Relaxed point defects in Gd3AlO6 (Cmc21)

Each is one defect in a periodic cell, named by the atoms that it adds and removes. Nearby atoms may have rearranged, and its site needn't be the most stable one. Unless it was free, the lattice is the bulk crystal's, which may come from another functional.

One interstitial He atom (Al6Gd18HeO36, net moment 42 μB), relaxed in r2SCAN with the lattice free:
61
Lattice="-4.4527 -5.6019 -5.4244 -8.9446 0.025 -10.8424 0.0764 -11.238 -16.3007" pbc="T T T"
O -11.953 -14.125 -28.543
Gd -11.572 -12.413 -26.905
Al -8.832 -14.646 -26.695
O -10.195 -13.889 -25.838
O -10.292 -11.034 -25.635
Gd -8.859 -12.366 -24.403
Gd -7.106 -15.638 -24.205
O -5.719 -14.137 -23.124
O -7.417 -11.362 -22.926
O -10.287 -11.34 -22.922
Gd -8.859 -10.021 -21.697
Gd -6.107 -12.401 -21.459
O -4.381 -10.698 -20.611
O -11.989 -8.257 -20.384
O -4.378 -13.613 -20.31
O -8.856 -7.962 -20.3
O -7.428 -11.029 -20.214
Gd -6.113 -9.998 -18.744
Al -4.369 -13.382 -18.556
Al -8.87 -7.746 -18.543
O -4.341 -11.725 -17.891
O -8.863 -6.093 -17.88
O -10.233 -8.493 -17.676
O -7.515 -8.506 -17.68
O -4.428 -8.786 -17.582
O -1.28 -11.43 -17.534
O -7.424 -11.349 -17.493
He -2.617 -9.945 -16.436
Gd -10.612 -6.774 -16.018
Gd -7.179 -6.747 -16.033
Al -4.47 -8.992 -15.82
O -8.903 -5.057 -15.17
O -4.49 -10.647 -15.146
O -3.095 -8.251 -14.949
O -5.812 -8.236 -14.95
O -8.891 -7.974 -14.866
O -11.945 -5.419 -14.769
O -5.846 -5.402 -14.782
Gd -4.414 -6.745 -13.552
Gd -2.678 -10.01 -13.326
Gd -10.624 -4.383 -13.307
Gd -7.174 -4.386 -13.313
O -8.889 -6.096 -12.456
O -1.279 -8.517 -12.259
O -4.401 -8.802 -12.16
O -5.85 -5.742 -12.063
O -8.901 -3.186 -12.147
Gd -4.415 -4.415 -10.839
Gd -7.177 -6.778 -10.606
Gd -1.649 -6.778 -10.601
Al -4.408 -9.026 -10.408
O -7.555 -2.66 -9.518
O -5.864 -5.42 -9.355
O -3.002 -5.434 -9.358
Gd -4.412 -6.767 -8.136
Gd -1.67 -4.402 -7.898
Al -4.438 -2.151 -7.687
O -3.082 -2.91 -6.818
O -2.969 -5.759 -6.642
Gd -4.402 -4.437 -5.42
O -1.319 -2.675 -4.119
